Relaxed structures from a DFT study of the reaction Si2H6(g) → SiH3* + SiH3* (dissociative adsorption) at two neighbouring rebonded atoms at a step's foot (bare Ge and bare Ge) on otherwise H-covered Si(001)-2×1 with rebonded SB steps

They can include metastable forms and reference structures, such as a clean host or a free molecule. Learned potentials proposed many of the starting structures, and made any amorphous part.

A slab (Ge2H96Si204), relaxed in r2SCAN+rVV10 with the first 128 atoms held:
302
Lattice="15.3748 0 0 0 30.7495 0 0 0 25" pbc="T T F"
H 1.922 0.789 6
H 5.766 0.789 6
H 9.609 0.789 6
H 13.453 0.789 6
H 1.922 3.055 6
H 5.766 3.055 6
H 9.609 3.055 6
H 13.453 3.055 6
H 1.922 4.633 6
H 5.766 4.633 6
H 9.609 4.633 6
H 13.453 4.633 6
H 1.922 6.899 6
H 5.766 6.899 6
H 9.609 6.899 6
H 13.453 6.899 6
H 1.922 8.476 6
H 5.766 8.476 6
H 9.609 8.476 6
H 13.453 8.476 6
H 1.922 10.742 6
H 5.766 10.742 6
H 9.609 10.742 6
H 13.453 10.742 6
H 1.922 12.32 6
H 5.766 12.32 6
H 9.609 12.32 6
H 13.453 12.32 6
H 1.922 14.586 6
H 5.766 14.586 6
H 9.609 14.586 6
H 13.453 14.586 6
H 1.922 16.164 6
H 5.766 16.164 6
H 9.609 16.164 6
H 13.453 16.164 6
H 1.922 18.43 6
H 5.766 18.43 6
H 9.609 18.43 6
H 13.453 18.43 6
H 1.922 20.007 6
H 5.766 20.007 6
H 9.609 20.007 6
H 13.453 20.007 6
H 1.922 22.273 6
H 5.766 22.273 6
H 9.609 22.273 6
H 13.453 22.273 6
H 1.922 23.851 6
H 5.766 23.851 6
H 9.609 23.851 6
H 13.453 23.851 6
H 1.922 26.117 6
H 5.766 26.117 6
H 9.609 26.117 6
H 13.453 26.117 6
H 1.922 27.695 6
H 5.766 27.695 6
H 9.609 27.695 6
H 13.453 27.695 6
H 1.922 29.961 6
H 5.766 29.961 6
H 9.609 29.961 6
H 13.453 29.961 6
Si 1.922 1.922 6.968
Si 5.766 1.922 6.968
Si 9.609 1.922 6.968
Si 13.453 1.922 6.968
Si 1.922 5.766 6.968
Si 5.766 5.766 6.968
Si 9.609 5.766 6.968
Si 13.453 5.766 6.968
Si 1.922 9.609 6.968
Si 5.766 9.609 6.968
Si 9.609 9.609 6.968
Si 13.453 9.609 6.968
Si 1.922 13.453 6.968
Si 5.766 13.453 6.968
Si 9.609 13.453 6.968
Si 13.453 13.453 6.968
Si 1.922 17.297 6.968
Si 5.766 17.297 6.968
Si 9.609 17.297 6.968
Si 13.453 17.297 6.968
Si 1.922 21.14 6.968
Si 5.766 21.14 6.968
Si 9.609 21.14 6.968
Si 13.453 21.14 6.968
Si 1.922 24.984 6.968
Si 5.766 24.984 6.968
Si 9.609 24.984 6.968
Si 13.453 24.984 6.968
Si 1.922 28.828 6.968
Si 5.766 28.828 6.968
Si 9.609 28.828 6.968
Si 13.453 28.828 6.968
Si 0 1.922 8.327
Si 3.844 1.922 8.327
Si 7.687 1.922 8.327
Si 11.531 1.922 8.327
Si 0 5.766 8.327
Si 3.844 5.766 8.327
Si 7.687 5.766 8.327
Si 11.531 5.766 8.327
Si 0 9.609 8.327
Si 3.844 9.609 8.327
Si 7.687 9.609 8.327
Si 11.531 9.609 8.327
Si 0 13.453 8.327
Si 3.844 13.453 8.327
Si 7.687 13.453 8.327
Si 11.531 13.453 8.327
Si 0 17.297 8.327
Si 3.844 17.297 8.327
Si 7.687 17.297 8.327
Si 11.531 17.297 8.327
Si 0 21.14 8.327
Si 3.844 21.14 8.327
Si 7.687 21.14 8.327
Si 11.531 21.14 8.327
Si 0 24.984 8.327
Si 3.844 24.984 8.327
Si 7.687 24.984 8.327
Si 11.531 24.984 8.327
Si 0 28.828 8.327
Si 3.844 28.828 8.327
Si 7.687 28.828 8.327
Si 11.531 28.828 8.327
Si 0.001 3.843 9.63
Si 3.843 3.843 9.629
Si 7.686 3.843 9.629
Si 11.528 3.844 9.631
Si 3.882 11.527 9.623
Si 7.659 11.527 9.62
Si 11.535 11.527 9.621
Si 15.362 11.525 9.619
Si 3.863 26.91 9.615
Si 7.667 26.911 9.615
Si 11.551 26.911 9.615
Si 15.355 26.911 9.615
Si 3.873 15.38 9.669
Si 7.658 15.382 9.669
Si 11.553 15.381 9.669
Si 15.355 15.382 9.668
Si 3.876 19.219 9.709
Si 7.653 19.219 9.709
Si 11.564 19.219 9.71
Si 15.343 19.219 9.711
Si 3.868 23.057 9.668
Si 7.662 23.057 9.668
Si 11.556 23.057 9.668
Si 15.35 23.057 9.669
Si 0.01 7.713 9.787
Si 3.854 7.717 9.796
Si 7.674 7.713 9.791
Si 11.527 7.715 9.79
Si 3.845 30.718 9.793
Si 7.685 30.719 9.793
Si 11.533 30.719 9.794
Si 15.373 30.719 9.794
Si 1.923 3.842 10.945
Si 5.764 3.843 10.944
Si 9.607 3.842 10.946
Si 13.453 3.837 10.942
Si 1.933 11.496 10.867
Si 9.598 11.505 10.888
Si 1.922 26.94 10.869
Si 9.609 26.941 10.868
Si 5.777 11.564 10.989
Si 13.444 11.585 10.958
Si 1.927 15.38 10.953
Si 9.605 15.387 10.952
Si 1.923 19.218 11.006
Si 9.608 19.224 11.003
Si 1.922 23.056 10.953
Si 9.609 23.06 10.951
Si 5.765 26.857 10.957
Si 13.453 26.857 10.957
Si 5.766 15.417 11.08
Si 13.456 15.438 11.066
Si 5.765 23.01 11.072
Si 13.453 23.01 11.072
Si 9.602 7.749 11.221
Si 13.46 7.749 11.222
Si 1.928 7.757 11.233
Si 5.764 19.219 11.172
Si 13.453 19.222 11.174
Si 1.922 30.678 11.234
Si 5.764 30.656 11.242
Si 9.61 30.677 11.232
Si 13.453 30.657 11.244
Si 5.764 7.798 11.259
Si 1.936 13.392 12.161
Si 9.566 13.411 12.177
Si 1.922 25.043 12.161
Si 9.609 25.046 12.16
Si 13.468 13.484 12.337
Si 1.925 17.268 12.303
Si 9.603 17.278 12.302
Si 1.922 21.168 12.303
Si 9.608 21.173 12.302
Si 5.765 24.967 12.337
Si 13.453 24.968 12.338
Si 1.922 2.008 12.428
Si 5.762 1.999 12.421
Si 9.609 2.005 12.426
Si 13.453 2 12.427
Si 1.924 5.677 12.428
Si 5.763 5.689 12.419
Si 9.601 5.677 12.432
Si 13.455 5.673 12.425
Si 5.793 13.465 12.356
Si 1.943 9.847 12.523
Si 9.427 9.817 12.508
Si 13.527 9.835 12.536
Si 1.922 28.588 12.525
Si 9.609 28.589 12.524
Si 5.831 9.879 12.602
Si 5.766 17.273 12.551
Si 13.455 17.277 12.558
Si 5.765 21.166 12.554
Si 13.453 21.168 12.556
Si 5.764 28.558 12.558
Si 13.453 28.558 12.559
Ge 11.454 10.699 13.456
Si 11.461 13.25 13.542
Si -0.001 2.634 13.641
Si 3.846 2.637 13.641
Si 7.682 2.625 13.635
Si 11.531 2.636 13.64
Si 0.002 5.045 13.641
Si 3.848 5.048 13.64
Si 7.675 5.033 13.637
Si 11.53 5.047 13.637
Si 0.075 13.141 13.567
Si 3.796 13.122 13.566
Si 7.75 13.114 13.629
Si 0.063 25.303 13.567
Si 3.781 25.303 13.567
Si 7.749 25.308 13.566
Si 11.469 25.307 13.566
Si 0.055 10.645 13.736
Si 3.847 10.616 13.729
Si 0.024 27.802 13.736
Si 3.82 27.802 13.736
Si 7.71 27.805 13.735
Si 11.507 27.805 13.735
Si 0.119 17.182 13.804
Si 3.731 17.179 13.803
Si 7.799 17.201 13.805
Si 11.412 17.208 13.799
Si 0.116 21.257 13.804
Si 3.728 21.256 13.803
Si 7.802 21.268 13.801
Si 11.415 21.268 13.801
Ge 7.704 10.503 14.152
H 9.304 7.609 14.839
Si 0.722 15.072 14.903
Si 3.143 15.06 14.896
Si 8.37 15.092 14.896
Si 10.788 15.126 14.925
Si 0.712 23.37 14.901
Si 3.132 23.37 14.9
Si 8.398 23.378 14.9
Si 10.818 23.378 14.901
H -0.001 2.109 15.04
H 3.845 2.109 15.038
H 7.683 2.101 15.034
H 11.531 2.115 15.04
H 7.662 5.532 15.046
H 3.847 5.573 15.038
H 11.542 5.574 15.036
H 15.371 5.573 15.039
Si 0.717 19.22 14.98
Si 3.131 19.217 14.979
Si 8.397 19.236 14.979
Si 10.812 19.238 14.982
H 0.035 10.142 15.142
H 3.793 10.14 15.145
H 0.039 28.294 15.146
H 3.804 28.294 15.146
H 7.726 28.297 15.144
H 11.491 28.296 15.145
H 11.348 10.08 15.232
Si 9.28 7.952 16.282
H 0.232 15.067 16.315
H 3.621 15.069 16.312
H 7.905 15.121 16.317
H 11.305 15.099 16.326
H 0.227 23.37 16.314
H 3.617 23.37 16.313
H 7.912 23.376 16.313
H 11.305 23.375 16.313
H 0.222 19.219 16.39
H 3.624 19.219 16.389
H 7.905 19.235 16.389
H 11.31 19.232 16.39
Si 10.609 9.855 16.578
H 7.901 8.211 16.753
H 9.924 11.133 16.87
H 9.876 6.824 17.048
H 11.763 9.68 17.496

A slab (Ge2H96Si204), relaxed in r2SCAN+rVV10 with the first 128 atoms held:
302
Lattice="15.3748 0 0 0 30.7495 0 0 0 25" pbc="T T F"
H 1.922 0.789 6
H 5.766 0.789 6
H 9.609 0.789 6
H 13.453 0.789 6
H 1.922 3.055 6
H 5.766 3.055 6
H 9.609 3.055 6
H 13.453 3.055 6
H 1.922 4.633 6
H 5.766 4.633 6
H 9.609 4.633 6
H 13.453 4.633 6
H 1.922 6.899 6
H 5.766 6.899 6
H 9.609 6.899 6
H 13.453 6.899 6
H 1.922 8.476 6
H 5.766 8.476 6
H 9.609 8.476 6
H 13.453 8.476 6
H 1.922 10.742 6
H 5.766 10.742 6
H 9.609 10.742 6
H 13.453 10.742 6
H 1.922 12.32 6
H 5.766 12.32 6
H 9.609 12.32 6
H 13.453 12.32 6
H 1.922 14.586 6
H 5.766 14.586 6
H 9.609 14.586 6
H 13.453 14.586 6
H 1.922 16.164 6
H 5.766 16.164 6
H 9.609 16.164 6
H 13.453 16.164 6
H 1.922 18.43 6
H 5.766 18.43 6
H 9.609 18.43 6
H 13.453 18.43 6
H 1.922 20.007 6
H 5.766 20.007 6
H 9.609 20.007 6
H 13.453 20.007 6
H 1.922 22.273 6
H 5.766 22.273 6
H 9.609 22.273 6
H 13.453 22.273 6
H 1.922 23.851 6
H 5.766 23.851 6
H 9.609 23.851 6
H 13.453 23.851 6
H 1.922 26.117 6
H 5.766 26.117 6
H 9.609 26.117 6
H 13.453 26.117 6
H 1.922 27.695 6
H 5.766 27.695 6
H 9.609 27.695 6
H 13.453 27.695 6
H 1.922 29.961 6
H 5.766 29.961 6
H 9.609 29.961 6
H 13.453 29.961 6
Si 1.922 1.922 6.968
Si 5.766 1.922 6.968
Si 9.609 1.922 6.968
Si 13.453 1.922 6.968
Si 1.922 5.766 6.968
Si 5.766 5.766 6.968
Si 9.609 5.766 6.968
Si 13.453 5.766 6.968
Si 1.922 9.609 6.968
Si 5.766 9.609 6.968
Si 9.609 9.609 6.968
Si 13.453 9.609 6.968
Si 1.922 13.453 6.968
Si 5.766 13.453 6.968
Si 9.609 13.453 6.968
Si 13.453 13.453 6.968
Si 1.922 17.297 6.968
Si 5.766 17.297 6.968
Si 9.609 17.297 6.968
Si 13.453 17.297 6.968
Si 1.922 21.14 6.968
Si 5.766 21.14 6.968
Si 9.609 21.14 6.968
Si 13.453 21.14 6.968
Si 1.922 24.984 6.968
Si 5.766 24.984 6.968
Si 9.609 24.984 6.968
Si 13.453 24.984 6.968
Si 1.922 28.828 6.968
Si 5.766 28.828 6.968
Si 9.609 28.828 6.968
Si 13.453 28.828 6.968
Si 0 1.922 8.327
Si 3.844 1.922 8.327
Si 7.687 1.922 8.327
Si 11.531 1.922 8.327
Si 0 5.766 8.327
Si 3.844 5.766 8.327
Si 7.687 5.766 8.327
Si 11.531 5.766 8.327
Si 0 9.609 8.327
Si 3.844 9.609 8.327
Si 7.687 9.609 8.327
Si 11.531 9.609 8.327
Si 0 13.453 8.327
Si 3.844 13.453 8.327
Si 7.687 13.453 8.327
Si 11.531 13.453 8.327
Si 0 17.297 8.327
Si 3.844 17.297 8.327
Si 7.687 17.297 8.327
Si 11.531 17.297 8.327
Si 0 21.14 8.327
Si 3.844 21.14 8.327
Si 7.687 21.14 8.327
Si 11.531 21.14 8.327
Si 0 24.984 8.327
Si 3.844 24.984 8.327
Si 7.687 24.984 8.327
Si 11.531 24.984 8.327
Si 0 28.828 8.327
Si 3.844 28.828 8.327
Si 7.687 28.828 8.327
Si 11.531 28.828 8.327
Si 0 3.843 9.63
Si 3.841 3.843 9.628
Si 7.685 3.843 9.629
Si 11.527 3.844 9.631
Si 3.885 11.528 9.623
Si 7.665 11.526 9.625
Si 11.534 11.527 9.623
Si 15.367 11.527 9.615
Si 3.863 26.911 9.615
Si 7.667 26.911 9.615
Si 11.551 26.911 9.615
Si 15.355 26.911 9.615
Si 3.874 15.38 9.668
Si 7.658 15.382 9.669
Si 11.553 15.38 9.669
Si 15.356 15.382 9.667
Si 3.877 19.219 9.709
Si 7.653 19.22 9.709
Si 11.564 19.219 9.71
Si 15.343 19.219 9.711
Si 3.868 23.057 9.668
Si 7.662 23.057 9.668
Si 11.556 23.057 9.668
Si 15.35 23.057 9.668
Si 0.01 7.713 9.786
Si 3.853 7.717 9.796
Si 7.673 7.713 9.793
Si 11.524 7.715 9.791
Si 3.844 30.718 9.792
Si 7.684 30.718 9.793
Si 11.533 30.718 9.793
Si 15.373 30.719 9.794
Si 1.921 3.843 10.945
Si 5.762 3.842 10.942
Si 9.605 3.841 10.946
Si 13.452 3.838 10.942
Si 1.935 11.496 10.867
Si 9.602 11.494 10.904
Si 13.45 11.59 10.947
Si 1.922 26.94 10.869
Si 9.609 26.941 10.868
Si 5.779 11.563 10.989
Si 1.927 15.38 10.953
Si 9.605 15.384 10.953
Si 1.923 19.218 11.006
Si 9.608 19.224 11.003
Si 1.922 23.056 10.953
Si 9.609 23.059 10.95
Si 5.765 26.857 10.957
Si 13.453 26.858 10.957
Si 5.766 15.416 11.08
Si 13.456 15.441 11.065
Si 5.765 23.01 11.072
Si 13.453 23.011 11.072
Si 9.599 7.75 11.227
Si 1.926 7.757 11.233
Si 13.459 7.751 11.218
Si 5.764 19.219 11.172
Si 13.453 19.223 11.173
Si 1.921 30.678 11.233
Si 5.762 30.655 11.241
Si 9.609 30.675 11.23
Si 13.453 30.657 11.244
Si 5.762 7.799 11.259
Si 1.938 13.392 12.16
Si 9.564 13.409 12.182
Si 1.922 25.043 12.161
Si 9.609 25.045 12.16
Si 13.472 13.485 12.333
Si 1.925 17.268 12.303
Si 9.603 17.277 12.301
Si 1.922 21.168 12.303
Si 9.608 21.173 12.302
Si 5.765 24.967 12.337
Si 13.453 24.968 12.338
Si 1.921 2.008 12.428
Si 5.759 1.997 12.418
Si 9.607 2.002 12.424
Si 13.452 2 12.426
Si 1.922 5.677 12.428
Si 5.76 5.688 12.415
Si 9.596 5.674 12.433
Si 13.454 5.676 12.426
Si 5.795 13.465 12.356
Si 1.94 9.847 12.524
Si 9.416 9.807 12.538
Si 13.526 9.843 12.518
Si 1.922 28.588 12.525
Si 9.609 28.589 12.523
Si 5.833 9.88 12.601
Si 5.766 17.273 12.55
Si 13.455 17.279 12.557
Si 5.765 21.167 12.553
Si 13.453 21.168 12.556
Si 5.764 28.558 12.558
Si 13.453 28.558 12.559
Ge 11.461 10.701 13.447
Si 11.465 13.261 13.539
Si 3.844 2.636 13.64
Si 7.679 2.62 13.632
Si 11.529 2.632 13.638
Si 15.372 2.635 13.642
Si 0 5.046 13.642
Si 3.847 5.047 13.639
Si 7.667 5.026 13.635
Si 11.527 5.043 13.632
Si 0.076 13.141 13.566
Si 3.798 13.121 13.565
Si 7.748 13.112 13.634
Si 0.063 25.304 13.567
Si 3.781 25.304 13.567
Si 7.749 25.309 13.566
Si 11.468 25.308 13.566
Si 0.048 10.645 13.731
Si 3.847 10.614 13.727
Si 0.024 27.802 13.736
Si 3.82 27.802 13.736
Si 7.71 27.805 13.734
Si 11.507 27.805 13.735
Si 0.119 17.182 13.804
Si 3.732 17.179 13.802
Si 7.799 17.203 13.804
Si 11.412 17.212 13.798
Si 0.116 21.257 13.804
Si 3.729 21.257 13.803
Si 7.802 21.269 13.801
Si 11.415 21.269 13.801
Ge 7.688 10.497 14.182
H 9.187 7.535 14.944
Si 0.723 15.071 14.902
Si 3.143 15.059 14.895
Si 8.37 15.094 14.895
Si 10.788 15.133 14.925
Si 0.712 23.37 14.9
Si 3.133 23.37 14.9
Si 8.398 23.379 14.899
Si 10.818 23.379 14.9
H 3.845 2.108 15.037
H 7.679 2.096 15.031
H 11.529 2.114 15.039
H 15.372 2.11 15.04
H 7.646 5.518 15.045
H 3.847 5.572 15.037
H 11.541 5.562 15.034
H 15.368 5.575 15.04
Si 0.717 19.22 14.98
Si 3.132 19.217 14.979
Si 8.397 19.237 14.978
Si 10.812 19.241 14.981
H 0.018 10.138 15.136
H 3.793 10.139 15.143
H 0.039 28.294 15.146
H 3.804 28.294 15.145
H 7.727 28.297 15.144
H 11.491 28.296 15.144
H 11.379 10.221 15.327
H 12.729 8.241 15.505
Si 11.643 8.975 16.2
Si 9.646 7.771 16.333
H 0.232 15.065 16.313
H 3.621 15.068 16.311
H 7.908 15.125 16.317
H 11.308 15.102 16.325
H 0.227 23.37 16.314
H 3.618 23.37 16.313
H 7.912 23.377 16.312
H 11.305 23.376 16.313
H 0.222 19.219 16.39
H 3.624 19.22 16.389
H 7.904 19.236 16.388
H 11.311 19.233 16.389
H 9.93 6.473 16.997
H 8.644 8.531 17.112
H 12.152 9.532 17.478

A slab (Ge2H96Si204), relaxed in r2SCAN+rVV10 with the first 128 atoms held:
302
Lattice="15.3748 0 0 0 30.7495 0 0 0 25" pbc="T T F"
H 1.922 0.789 6
H 5.766 0.789 6
H 9.609 0.789 6
H 13.453 0.789 6
H 1.922 3.055 6
H 5.766 3.055 6
H 9.609 3.055 6
H 13.453 3.055 6
H 1.922 4.633 6
H 5.766 4.633 6
H 9.609 4.633 6
H 13.453 4.633 6
H 1.922 6.899 6
H 5.766 6.899 6
H 9.609 6.899 6
H 13.453 6.899 6
H 1.922 8.476 6
H 5.766 8.476 6
H 9.609 8.476 6
H 13.453 8.476 6
H 1.922 10.742 6
H 5.766 10.742 6
H 9.609 10.742 6
H 13.453 10.742 6
H 1.922 12.32 6
H 5.766 12.32 6
H 9.609 12.32 6
H 13.453 12.32 6
H 1.922 14.586 6
H 5.766 14.586 6
H 9.609 14.586 6
H 13.453 14.586 6
H 1.922 16.164 6
H 5.766 16.164 6
H 9.609 16.164 6
H 13.453 16.164 6
H 1.922 18.43 6
H 5.766 18.43 6
H 9.609 18.43 6
H 13.453 18.43 6
H 1.922 20.007 6
H 5.766 20.007 6
H 9.609 20.007 6
H 13.453 20.007 6
H 1.922 22.273 6
H 5.766 22.273 6
H 9.609 22.273 6
H 13.453 22.273 6
H 1.922 23.851 6
H 5.766 23.851 6
H 9.609 23.851 6
H 13.453 23.851 6
H 1.922 26.117 6
H 5.766 26.117 6
H 9.609 26.117 6
H 13.453 26.117 6
H 1.922 27.695 6
H 5.766 27.695 6
H 9.609 27.695 6
H 13.453 27.695 6
H 1.922 29.961 6
H 5.766 29.961 6
H 9.609 29.961 6
H 13.453 29.961 6
Si 1.922 1.922 6.968
Si 5.766 1.922 6.968
Si 9.609 1.922 6.968
Si 13.453 1.922 6.968
Si 1.922 5.766 6.968
Si 5.766 5.766 6.968
Si 9.609 5.766 6.968
Si 13.453 5.766 6.968
Si 1.922 9.609 6.968
Si 5.766 9.609 6.968
Si 9.609 9.609 6.968
Si 13.453 9.609 6.968
Si 1.922 13.453 6.968
Si 5.766 13.453 6.968
Si 9.609 13.453 6.968
Si 13.453 13.453 6.968
Si 1.922 17.297 6.968
Si 5.766 17.297 6.968
Si 9.609 17.297 6.968
Si 13.453 17.297 6.968
Si 1.922 21.14 6.968
Si 5.766 21.14 6.968
Si 9.609 21.14 6.968
Si 13.453 21.14 6.968
Si 1.922 24.984 6.968
Si 5.766 24.984 6.968
Si 9.609 24.984 6.968
Si 13.453 24.984 6.968
Si 1.922 28.828 6.968
Si 5.766 28.828 6.968
Si 9.609 28.828 6.968
Si 13.453 28.828 6.968
Si 0 1.922 8.327
Si 3.844 1.922 8.327
Si 7.687 1.922 8.327
Si 11.531 1.922 8.327
Si 0 5.766 8.327
Si 3.844 5.766 8.327
Si 7.687 5.766 8.327
Si 11.531 5.766 8.327
Si 0 9.609 8.327
Si 3.844 9.609 8.327
Si 7.687 9.609 8.327
Si 11.531 9.609 8.327
Si 0 13.453 8.327
Si 3.844 13.453 8.327
Si 7.687 13.453 8.327
Si 11.531 13.453 8.327
Si 0 17.297 8.327
Si 3.844 17.297 8.327
Si 7.687 17.297 8.327
Si 11.531 17.297 8.327
Si 0 21.14 8.327
Si 3.844 21.14 8.327
Si 7.687 21.14 8.327
Si 11.531 21.14 8.327
Si 0 24.984 8.327
Si 3.844 24.984 8.327
Si 7.687 24.984 8.327
Si 11.531 24.984 8.327
Si 0 28.828 8.327
Si 3.844 28.828 8.327
Si 7.687 28.828 8.327
Si 11.531 28.828 8.327
Si 0.001 3.843 9.63
Si 3.844 3.844 9.629
Si 7.686 3.843 9.629
Si 11.53 3.843 9.631
Si 3.879 11.528 9.617
Si 7.668 11.522 9.632
Si 11.533 11.526 9.624
Si 15.366 11.526 9.613
Si 3.863 26.911 9.615
Si 7.668 26.911 9.615
Si 11.551 26.911 9.615
Si 15.356 26.911 9.615
Si 3.873 15.381 9.668
Si 7.657 15.383 9.669
Si 11.554 15.382 9.668
Si 15.357 15.384 9.665
Si 3.877 19.219 9.71
Si 7.653 19.22 9.709
Si 11.564 19.219 9.71
Si 15.343 19.219 9.711
Si 3.868 23.057 9.668
Si 7.662 23.057 9.668
Si 11.556 23.057 9.668
Si 15.35 23.057 9.669
Si 0.007 7.712 9.786
Si 3.847 7.715 9.792
Si 7.673 7.712 9.793
Si 11.526 7.715 9.79
Si -0.001 30.718 9.793
Si 3.846 30.719 9.794
Si 7.684 30.718 9.793
Si 11.533 30.719 9.794
Si 1.923 3.843 10.944
Si 5.765 3.844 10.945
Si 9.607 3.839 10.944
Si 13.454 3.838 10.943
Si 1.932 11.497 10.866
Si 9.61 11.503 10.923
Si 13.446 11.595 10.947
Si 1.922 26.94 10.869
Si 9.609 26.941 10.868
Si 5.773 11.57 10.979
Si 1.926 15.382 10.953
Si 9.605 15.394 10.951
Si 1.923 19.219 11.006
Si 9.608 19.226 11.003
Si 1.922 23.057 10.953
Si 9.609 23.061 10.95
Si 5.765 26.858 10.957
Si 13.453 26.858 10.957
Si 5.765 15.421 11.079
Si 13.458 15.448 11.061
Si 5.765 23.011 11.072
Si 13.453 23.012 11.072
Si 9.603 7.74 11.226
Si 13.457 7.749 11.221
Si 1.923 7.756 11.233
Si 5.764 19.22 11.173
Si 13.453 19.225 11.174
Si 1.923 30.678 11.233
Si 5.765 30.659 11.244
Si 9.607 30.676 11.23
Si 13.455 30.655 11.241
Si 5.756 7.79 11.25
Si 1.934 13.393 12.159
Si 9.567 13.425 12.185
Si 1.922 25.044 12.161
Si 9.609 25.046 12.16
Si 13.474 13.494 12.326
Si 1.925 17.27 12.304
Si 9.604 17.282 12.304
Si 1.922 21.169 12.304
Si 9.609 21.175 12.302
Si 5.766 24.968 12.337
Si 13.453 24.968 12.338
Si 1.923 2.008 12.427
Si 5.765 2.002 12.425
Si 9.605 2.003 12.424
Si 13.456 1.996 12.422
Si 1.923 5.676 12.429
Si 5.765 5.688 12.421
Si 9.606 5.669 12.434
Si 13.455 5.673 12.432
Si 5.786 13.468 12.352
Si 1.925 9.848 12.522
Si 13.51 9.841 12.515
Si 1.922 28.588 12.525
Si 9.609 28.589 12.523
Si 9.436 9.787 12.554
Si 5.79 9.873 12.573
Si 5.766 17.275 12.553
Si 13.455 17.282 12.558
Si 5.765 21.168 12.554
Si 13.454 21.17 12.556
Si 5.765 28.559 12.558
Si 13.454 28.558 12.558
Ge 11.458 10.72 13.43
Si 11.472 13.26 13.532
Si 0 2.633 13.641
Si 3.846 2.638 13.641
Si 7.684 2.636 13.641
Si 11.533 2.62 13.632
Si 0.003 5.044 13.644
Si 3.848 5.049 13.64
Si 7.68 5.047 13.644
Si 11.532 5.026 13.636
Si 0.072 13.143 13.564
Si 3.791 13.123 13.566
Si 7.744 13.137 13.623
Si 0.063 25.304 13.567
Si 3.782 25.304 13.567
Si 7.749 25.309 13.566
Si 11.469 25.309 13.566
Si 0.032 10.647 13.728
Si 3.827 10.617 13.724
Si 0.024 27.803 13.736
Si 3.82 27.803 13.736
Si 7.711 27.806 13.735
Si 11.507 27.806 13.735
Si 0.119 17.184 13.804
Si 3.731 17.18 13.804
Si 7.8 17.205 13.807
Si 11.414 17.211 13.802
Si 0.117 21.258 13.804
Si 3.729 21.257 13.803
Si 7.802 21.271 13.802
Si 11.415 21.27 13.802
Ge 7.656 10.517 14.095
Si 0.719 15.072 14.902
Si 3.14 15.061 14.896
Si 8.375 15.1 14.902
Si 10.794 15.127 14.925
Si 0.713 23.371 14.901
Si 3.133 23.371 14.9
Si 8.398 23.38 14.9
Si 10.819 23.38 14.901
H 0 2.105 15.038
H 3.844 2.11 15.038
H 7.686 2.107 15.037
H 11.533 2.099 15.031
H 11.538 5.518 15.046
H 0 5.571 15.042
H 3.845 5.574 15.039
H 7.683 5.57 15.043
Si 0.717 19.221 14.981
Si 3.131 19.219 14.98
Si 8.398 19.24 14.98
Si 10.813 19.242 14.983
H 9.743 7.775 15.103
H 12.115 8.239 15.081
H 0.011 10.141 15.132
H 3.791 10.137 15.138
H 0.039 28.295 15.145
H 3.804 28.294 15.145
H 7.727 28.297 15.144
H 11.492 28.298 15.144
H 9.856 11.34 15.837
Si 10.885 8.264 15.918
H 0.23 15.067 16.313
H 3.618 15.067 16.311
H 7.909 15.123 16.323
H 11.31 15.093 16.326
H 0.228 23.37 16.314
H 3.617 23.37 16.314
H 7.912 23.377 16.313
H 11.305 23.377 16.314
H 0.222 19.22 16.391
H 3.624 19.22 16.39
H 7.905 19.238 16.39
H 11.311 19.235 16.391
Si 10.472 10.399 16.81
H 11.096 7.337 17.061
H 11.758 10.978 17.284
H 9.562 10.259 17.976
